Relaxed structures: Pm-3m ScPd3(100) on Fm-3m Co(100)

2 cells of ScPd3(100) on 5 of Co(100), with [01-1] along [01-3]; the film is strained by −1.3% and −1.3% in the plane and +1.5% along its normal. The learned potential PET-MAD placed the film on the substrate, for up to three pairs of terminations. DFT then relaxed up to 6 Å on each side of the interface, with the rest of the substrate held and the rest of the film rigid, and the same atoms of each slab alone.

The interface (35 Co, 18 Pd and 6 Sc atoms), relaxed in r2SCAN+rVV10:
59
Lattice="2.4765 4.953 0 -4.953 2.4765 0 0 0 35.84" pbc="T T F"
Co 0 0 6.623
Co -2.477 2.477 6.623
Co 0 2.477 6.623
Co -2.477 4.953 6.623
Co 0 4.953 6.623
Co -1.238 1.238 8.374
Co -3.715 3.715 8.374
Co -1.238 3.715 8.374
Co 1.238 3.715 8.374
Co -1.238 6.191 8.374
Co 0 0 10.126
Co -2.477 2.477 10.126
Co 0 2.477 10.126
Co -2.477 4.953 10.126
Co 0 4.953 10.126
Co -1.238 1.238 11.877
Co -3.715 3.715 11.877
Co -1.238 3.715 11.877
Co 1.238 3.715 11.877
Co -1.238 6.191 11.877
Co -2.484 2.483 13.623
Co 0 2.477 13.609
Co -2.47 4.947 13.623
Co -0.002 4.958 13.624
Co -2.474 7.426 13.624
Co -1.232 1.258 15.338
Co 1.233 3.698 15.339
Co -3.742 3.719 15.358
Co -1.211 3.713 15.357
Co -1.239 6.192 15.374
Co -2.484 2.521 17.044
Co -2.468 4.91 17.044
Co 2.416 4.929 17.07
Co 0.059 4.982 17.068
Co 0.001 2.479 17.166
Pd -1.695 1.549 19.191
Pd -3.247 5.886 19.195
Sc -4.073 3.189 19.374
Sc -0.87 4.248 19.375
Pd -1.232 6.199 21.23
Pd 0.002 2.483 21.273
Pd -2.473 3.724 21.341
Pd 1.243 4.959 21.37
Pd -1.865 1.878 23.305
Sc -4.352 3.098 23.349
Sc -0.593 4.349 23.349
Pd -3.079 5.568 23.305
Pd 0.004 2.486 25.308
Pd -2.473 3.723 25.307
Pd 1.242 4.961 25.307
Pd -1.234 6.2 25.308
Pd -1.854 1.867 27.294
Pd -3.092 5.582 27.294
Sc -4.33 3.103 27.364
Sc -0.615 4.342 27.364
Pd 0.003 2.484 29.256
Pd -2.475 3.723 29.257
Pd 1.24 4.961 29.257
Pd -1.235 6.199 29.256

The strained slab of Pm-3m ScPd3(100) alone (18 Pd and 6 Sc atoms), relaxed in r2SCAN+rVV10:
24
Lattice="2.4765 4.953 0 -4.953 2.4765 0 0 0 23.04" pbc="T T F"
Pd -1.853 1.865 6.542
Pd -3.091 5.58 6.542
Sc -4.33 3.103 6.651
Sc -0.615 4.342 6.651
Pd 0.004 2.484 8.508
Pd -2.472 3.723 8.509
Pd 1.242 4.961 8.509
Pd -1.234 6.199 8.508
Pd -1.853 1.865 10.526
Pd -3.091 5.58 10.526
Sc -4.33 3.103 10.56
Sc -0.615 4.342 10.56
Pd 0.004 2.485 12.527
Pd -2.473 3.722 12.526
Pd 1.242 4.961 12.526
Pd -1.234 6.199 12.527
Pd -1.854 1.866 14.514
Pd -3.092 5.581 14.514
Sc -4.329 3.103 14.583
Sc -0.615 4.341 14.583
Pd 0.004 2.484 16.476
Pd -2.475 3.722 16.476
Pd 1.24 4.96 16.476
Pd -1.235 6.198 16.476

The interface (35 Co, 18 Pd and 6 Sc atoms), relaxed in r2SCAN+rVV10:
59
Lattice="2.4765 4.953 0 -4.953 2.4765 0 0 0 35.84" pbc="T T F"
Co 0 0 6.613
Co -2.477 2.477 6.613
Co 0 2.477 6.613
Co -2.477 4.953 6.613
Co 0 4.953 6.613
Co -1.238 1.238 8.364
Co -3.715 3.715 8.364
Co -1.238 3.715 8.364
Co 1.238 3.715 8.364
Co -1.238 6.191 8.364
Co 0 0 10.116
Co -2.477 2.477 10.116
Co 0 2.477 10.116
Co -2.477 4.953 10.116
Co 0 4.953 10.116
Co -1.238 1.238 11.867
Co -3.715 3.715 11.867
Co -1.238 3.715 11.867
Co 1.238 3.715 11.867
Co -1.238 6.191 11.867
Co -4.947 2.475 13.619
Co -2.475 2.483 13.619
Co -0.002 2.47 13.619
Co -2.483 4.955 13.619
Co 0 4.953 13.601
Co -1.248 1.218 15.366
Co -3.715 3.715 15.384
Co -1.229 3.736 15.366
Co 1.217 3.724 15.366
Co -1.218 6.181 15.366
Co -2.431 2.48 17.045
Co -0.048 2.473 17.049
Co -2.481 5 17.048
Co -2.473 7.384 17.045
Co 0.001 4.952 17.211
Pd -0.8 1.067 19.116
Pd 1.072 3.269 19.119
Pd -1.674 3.873 19.109
Pd -1.075 6.622 19.107
Sc -3.7 3.717 21.171
Sc 0.005 4.962 21.203
Pd -1.22 2.483 21.335
Pd -2.471 6.203 21.336
Pd -0.606 0.627 23.254
Pd -3.082 1.867 23.25
Pd 0.628 3.103 23.254
Pd -1.849 4.344 23.251
Sc -3.703 3.722 25.24
Sc 0.012 4.96 25.24
Pd -1.227 2.487 25.262
Pd -2.465 6.202 25.262
Pd -0.608 0.627 27.276
Pd -3.083 1.865 27.278
Pd 0.631 3.104 27.278
Pd -1.846 4.342 27.276
Pd -1.228 2.483 29.22
Sc -3.703 3.722 29.242
Sc 0.012 4.96 29.242
Pd -2.466 6.198 29.22

The strained slab of Pm-3m ScPd3(100) alone (18 Pd and 6 Sc atoms), relaxed in r2SCAN+rVV10:
24
Lattice="2.4765 4.953 0 -4.953 2.4765 0 0 0 23.04" pbc="T T F"
Pd -0.608 0.631 6.529
Pd -3.084 1.87 6.529
Pd 0.63 3.108 6.529
Pd -1.846 4.346 6.529
Pd -1.227 2.489 8.492
Sc -3.703 3.727 8.479
Sc 0.011 4.965 8.479
Pd -2.465 6.203 8.492
Pd -0.608 0.631 10.495
Pd -3.084 1.869 10.495
Pd 0.63 3.108 10.495
Pd -1.846 4.346 10.495
Pd -1.227 2.49 12.497
Sc -3.703 3.725 12.476
Sc 0.012 4.963 12.476
Pd -2.465 6.205 12.497
Pd -0.608 0.631 14.511
Pd -3.083 1.869 14.513
Pd 0.631 3.107 14.513
Pd -1.846 4.345 14.511
Pd -1.228 2.487 16.455
Sc -3.703 3.725 16.477
Sc 0.012 4.963 16.477
Pd -2.466 6.202 16.455
